Relaxed structures: F-43m InSb(100) on Fm-3m GeTe(100)

4 cells of InSb(100) on 5 of GeTe(100), with [01-1] along [01-3]; the film is strained by +1.8% and +1.8% in the plane and −2.1% along its normal. The learned potential PET-MAD placed the film on the substrate, for up to three pairs of terminations. DFT then relaxed up to 6 Å on each side of the interface, with the rest of the substrate held and the rest of the film rigid, and the same atoms of each slab alone.

The interface (40 Ge, 28 In, 28 Sb and 40 Te atoms), relaxed in r2SCAN+rVV10:
136
Lattice="4.2036 8.4071 0 -8.4071 4.2036 0 0 0 57.6" pbc="T T F"
Te -4.203 4.084 7.126
Te 0.001 4.084 7.126
Te -4.203 8.287 7.126
Te 0.001 8.288 7.126
Te -4.203 12.491 7.126
Ge -2.101 2.268 7.298
Ge -6.304 6.472 7.298
Ge -2.101 6.472 7.298
Ge 2.103 6.472 7.298
Ge -2.101 10.676 7.298
Ge -0.004 0.092 9.96
Ge -4.208 4.295 9.96
Ge -0.004 4.295 9.96
Ge -4.208 8.499 9.96
Ge -0.004 8.499 9.96
Te -2.101 2.001 10.079
Te -6.305 6.205 10.079
Te -2.101 6.205 10.079
Te 2.102 6.205 10.079
Te -2.101 10.408 10.079
Te 0 0 13.102
Ge -2.102 2.102 13.102
Te -4.204 4.204 13.102
Te 0 4.204 13.102
Ge -6.305 6.305 13.102
Ge -2.102 6.305 13.102
Ge 2.102 6.305 13.102
Te -4.204 8.407 13.102
Te 0 8.407 13.102
Ge -2.102 10.509 13.102
Ge 0 0 16.075
Te -2.102 2.102 16.075
Ge -4.204 4.204 16.075
Ge 0 4.204 16.075
Te -6.305 6.305 16.075
Te -2.102 6.305 16.075
Te 2.102 6.305 16.075
Ge -4.204 8.407 16.075
Ge 0 8.407 16.075
Te -2.102 10.509 16.075
Te 0 0 19.047
Ge -2.102 2.102 19.047
Te -4.204 4.204 19.047
Te 0 4.204 19.047
Ge -6.305 6.305 19.047
Ge -2.102 6.305 19.047
Ge 2.102 6.305 19.047
Te -4.204 8.407 19.047
Te 0 8.407 19.047
Ge -2.102 10.509 19.047
Ge 0 0 22.019
Te -2.102 2.102 22.019
Ge -4.204 4.204 22.019
Ge 0 4.204 22.019
Te -6.305 6.305 22.019
Te -2.102 6.305 22.019
Te 2.102 6.305 22.019
Ge -4.204 8.407 22.019
Ge 0 8.407 22.019
Te -2.102 10.509 22.019
Te -0.016 4.194 24.991
Ge 1.911 6.34 24.974
Te 0.017 8.403 25.014
Ge -2.208 2.173 25.129
Te -4.179 4.217 25.147
Ge -6.498 6.361 25.06
Ge -2.163 6.379 25.109
Te -4.194 8.399 25.11
Ge -2.187 10.51 25.143
Te -4.21 12.565 25.124
Te -6.43 6.315 27.838
Ge -0.216 0.143 27.92
Ge -4.607 4.25 27.902
Ge -4.46 8.431 27.894
Te -2.128 2.116 27.961
Te 2.01 6.191 27.975
Te -2.104 10.503 27.962
Te -2.041 6.421 28.078
Ge -0.094 8.54 28.248
Ge -0.309 4.254 28.446
In -3.474 5.273 30.447
In 2.975 7.316 30.554
Sb 0.505 8.562 31.134
Sb -1.035 4.084 31.21
Sb -5.85 6.489 31.287
Sb -3.06 10.301 31.323
In -2.353 2.069 32.848
In -0.261 6.348 32.828
In -6.54 4.197 32.886
In -4.487 8.398 32.938
Sb -0.256 1.036 34.484
Sb -4.423 3.166 34.486
Sb 1.81 5.293 34.497
Sb -2.348 7.35 34.497
In 0.795 3.161 36.092
In -3.408 5.262 36.092
In 2.897 7.364 36.092
In -1.306 9.466 36.092
Sb -1.306 4.212 37.691
Sb -5.51 6.313 37.691
Sb 0.795 8.415 37.691
Sb -3.408 10.517 37.691
In -2.357 2.11 39.289
In -6.561 4.212 39.289
In -0.256 6.313 39.289
In -4.459 8.415 39.289
Sb -0.256 1.059 40.887
Sb -4.459 3.161 40.887
Sb 1.846 5.262 40.887
Sb -2.357 7.364 40.887
In 0.795 3.161 42.486
In -3.408 5.262 42.486
In 2.897 7.364 42.486
In -1.306 9.466 42.486
Sb -1.306 4.212 44.084
Sb -5.51 6.313 44.084
Sb 0.795 8.415 44.084
Sb -3.408 10.517 44.084
In -2.357 2.11 45.682
In -6.561 4.212 45.682
In -0.256 6.313 45.682
In -4.459 8.415 45.682
Sb -0.243 1.054 47.263
Sb -4.47 3.168 47.264
Sb 1.836 5.269 47.264
Sb -2.344 7.359 47.263
In 0.791 3.164 48.889
In -3.408 5.265 48.889
In 2.897 7.367 48.889
In -1.311 9.469 48.889
In -6.554 4.224 50.494
In -0.249 6.326 50.494
Sb -5.352 6.636 50.55
Sb 0.953 8.737 50.55
Sb -1.458 3.916 50.555
Sb -3.56 10.221 50.555

The strained slab of F-43m InSb(100) alone (28 In and 28 Sb atoms), relaxed in r2SCAN+rVV10:
56
Lattice="4.2036 8.4071 0 -8.4071 4.2036 0 0 0 33.6" pbc="T T F"
In -3.428 5.241 6.98
In 2.877 7.343 6.978
Sb -1.002 4.029 7.063
Sb -5.855 6.455 7.062
Sb 0.45 8.557 7.061
Sb -3.104 10.334 7.061
In -2.379 2.089 8.771
In -6.583 4.191 8.77
In -0.277 6.294 8.771
In -4.48 8.396 8.77
Sb -0.28 1.034 10.402
Sb -4.478 3.148 10.402
Sb 1.828 5.25 10.402
Sb -2.382 7.339 10.402
In 0.771 3.144 12.002
In -3.433 5.245 12.002
In 2.872 7.347 12.002
In -1.331 9.449 12.002
Sb -1.331 4.194 13.601
Sb -5.535 6.296 13.601
Sb 0.771 8.398 13.601
Sb -3.433 10.5 13.601
In -2.382 2.093 15.199
In -6.586 4.194 15.199
In -0.28 6.296 15.199
In -4.484 8.398 15.199
Sb -0.28 1.042 16.797
Sb -4.484 3.143 16.797
Sb 1.821 5.245 16.797
Sb -2.382 7.347 16.797
In 0.771 3.144 18.396
In -3.433 5.245 18.396
In 2.872 7.347 18.396
In -1.331 9.449 18.396
Sb -1.331 4.194 19.994
Sb -5.535 6.296 19.994
Sb 0.771 8.398 19.994
Sb -3.433 10.5 19.994
In -2.382 2.093 21.592
In -6.586 4.194 21.592
In -0.28 6.296 21.592
In -4.484 8.398 21.592
Sb -0.267 1.037 23.173
Sb -4.494 3.151 23.174
Sb 1.811 5.252 23.174
Sb -2.369 7.342 23.173
In 0.766 3.147 24.8
In -3.433 5.248 24.799
In 2.873 7.35 24.799
In -1.335 9.452 24.8
In -6.579 4.207 26.404
In -0.274 6.309 26.404
Sb -1.483 3.899 26.465
Sb -5.377 6.619 26.46
Sb 0.929 8.72 26.46
Sb -3.584 10.204 26.465

The interface (40 Ge, 28 In, 28 Sb and 40 Te atoms), relaxed in r2SCAN+rVV10:
136
Lattice="4.2036 8.4071 0 -8.4071 4.2036 0 0 0 60.48" pbc="T T F"
Te -4.203 4.084 7.765
Te 0.001 4.084 7.765
Te -4.203 8.287 7.765
Te 0.001 8.288 7.765
Te -4.203 12.491 7.765
Ge -2.101 2.268 7.937
Ge -6.304 6.472 7.937
Ge -2.101 6.472 7.937
Ge 2.103 6.472 7.937
Ge -2.101 10.676 7.937
Ge -0.004 0.092 10.599
Ge -4.208 4.295 10.599
Ge -0.004 4.295 10.599
Ge -4.208 8.499 10.599
Ge -0.004 8.499 10.599
Te -2.101 2.001 10.719
Te -6.305 6.205 10.719
Te -2.101 6.205 10.719
Te 2.102 6.205 10.719
Te -2.101 10.408 10.719
Te 0 0 13.742
Ge -2.102 2.102 13.742
Te -4.204 4.204 13.742
Te 0 4.204 13.742
Ge -6.305 6.305 13.742
Ge -2.102 6.305 13.742
Ge 2.102 6.305 13.742
Te -4.204 8.407 13.742
Te 0 8.407 13.742
Ge -2.102 10.509 13.742
Ge 0 0 16.714
Te -2.102 2.102 16.714
Ge -4.204 4.204 16.714
Ge 0 4.204 16.714
Te -6.305 6.305 16.714
Te -2.102 6.305 16.714
Te 2.102 6.305 16.714
Ge -4.204 8.407 16.714
Ge 0 8.407 16.714
Te -2.102 10.509 16.714
Te 0 0 19.686
Ge -2.102 2.102 19.686
Te -4.204 4.204 19.686
Te 0 4.204 19.686
Ge -6.305 6.305 19.686
Ge -2.102 6.305 19.686
Ge 2.102 6.305 19.686
Te -4.204 8.407 19.686
Te 0 8.407 19.686
Ge -2.102 10.509 19.686
Ge 0 0 22.659
Te -2.102 2.102 22.659
Ge -4.204 4.204 22.659
Ge 0 4.204 22.659
Te -6.305 6.305 22.659
Te -2.102 6.305 22.659
Te 2.102 6.305 22.659
Ge -4.204 8.407 22.659
Ge 0 8.407 22.659
Te -2.102 10.509 22.659
Ge -2.03 2.196 25.542
Te -0.009 4.184 25.514
Ge -2.007 6.427 25.574
Ge -6.25 6.46 25.607
Te -4.198 8.401 25.592
Te -4.203 4.179 25.72
Te 0.01 8.38 25.722
Ge 2.182 6.365 25.776
Ge -2.053 10.515 25.776
Te -4.195 12.587 25.787
Ge -4.148 4.293 28.481
Te -6.301 6.346 28.503
Ge -8.183 4.332 28.649
Ge 0.146 4.323 28.616
Te 2.084 6.312 28.625
Te -2.22 6.283 28.719
Te -2.087 10.471 28.676
Te -2.131 2.04 28.806
Ge 0.127 8.468 28.854
Ge -4.175 8.7 29.037
Sb -0.857 5.142 31.033
In -5.668 6.773 31.479
In -2.336 2.711 31.624
Sb -7.095 3.959 31.611
In 0.144 7.854 31.653
In -4.123 9.571 31.686
Sb -4.625 3.609 33.217
Sb 1.821 5.88 33.164
Sb -0.314 1.493 33.318
Sb -2.318 7.947 33.255
In 0.789 3.78 34.828
In -3.455 5.841 34.802
In 2.8 7.829 34.936
In -1.391 9.956 34.935
Sb -1.361 4.753 36.481
Sb -5.565 6.855 36.481
Sb 0.741 8.956 36.481
Sb -3.463 11.058 36.481
In -2.412 2.651 38.08
In -6.616 4.753 38.08
In -0.31 6.855 38.08
In -4.514 8.956 38.08
Sb -0.31 1.6 39.678
Sb -4.514 3.702 39.678
Sb 1.792 5.804 39.678
Sb -2.412 7.905 39.678
In 0.741 3.702 41.276
In -3.463 5.804 41.276
In 2.842 7.905 41.276
In -1.361 10.007 41.276
Sb -1.361 4.753 42.875
Sb -5.565 6.855 42.875
Sb 0.741 8.956 42.875
Sb -3.463 11.058 42.875
In -2.412 2.651 44.473
In -6.616 4.753 44.473
In -0.31 6.855 44.473
In -4.514 8.956 44.473
Sb -0.31 1.6 46.071
Sb -4.514 3.702 46.071
Sb 1.792 5.804 46.071
Sb -2.412 7.905 46.071
In -3.459 5.826 47.648
In 2.846 7.928 47.648
In 0.726 3.683 47.67
In -1.376 9.988 47.67
Sb -1.36 4.796 49.283
Sb -5.539 6.886 49.283
Sb 0.766 8.988 49.283
Sb -3.462 11.101 49.283
In -2.924 2.96 50.758
In -6.071 4.532 50.758
In 0.235 6.634 50.758
In -5.026 9.265 50.758
Sb -4.62 3.504 52.839
Sb 1.685 5.606 52.839

The strained slab of F-43m InSb(100) alone (28 In and 28 Sb atoms), relaxed in r2SCAN+rVV10:
56
Lattice="4.2036 8.4071 0 -8.4071 4.2036 0 0 0 38.4" pbc="T T F"
Sb -0.648 4.519 7.717
Sb -2.743 10.82 7.721
In -2.101 3.304 9.657
In -6.856 4.31 9.656
In -0.551 6.411 9.656
In -4.202 9.608 9.658
Sb -0.271 1.651 11.178
Sb -4.433 3.837 11.175
Sb 1.873 5.939 11.175
Sb -2.372 7.956 11.179
In 0.91 3.742 12.764
In -3.318 5.853 12.832
In 2.987 7.955 12.832
In -1.191 10.047 12.764
Sb -1.208 4.802 14.409
Sb -5.411 6.904 14.409
Sb 0.894 9.005 14.409
Sb -3.309 11.107 14.409
In -2.259 2.7 16.008
In -6.462 4.802 16.008
In -0.157 6.904 16.008
In -4.36 9.005 16.008
Sb -0.157 1.649 17.606
Sb -4.36 3.751 17.606
Sb 1.945 5.853 17.606
Sb -2.259 7.955 17.606
In 0.894 3.751 19.204
In -3.309 5.853 19.204
In 2.996 7.955 19.204
In -1.208 10.056 19.204
Sb -1.208 4.802 20.803
Sb -5.411 6.904 20.803
Sb 0.894 9.005 20.803
Sb -3.309 11.107 20.803
In -2.259 2.7 22.401
In -6.462 4.802 22.401
In -0.157 6.904 22.401
In -4.36 9.005 22.401
Sb -0.157 1.649 23.999
Sb -4.36 3.751 23.999
Sb 1.945 5.853 23.999
Sb -2.259 7.955 23.999
In 0.879 3.732 25.598
In -3.306 5.875 25.576
In 2.999 7.977 25.576
In -1.223 10.037 25.598
Sb -1.207 4.845 27.211
Sb -5.386 6.935 27.211
Sb 0.919 9.037 27.211
Sb -3.309 11.15 27.211
In -2.771 3.009 28.686
In -5.917 4.581 28.685
In 0.388 6.683 28.685
In -4.873 9.315 28.686
Sb -4.466 3.553 30.767
Sb 1.839 5.655 30.767
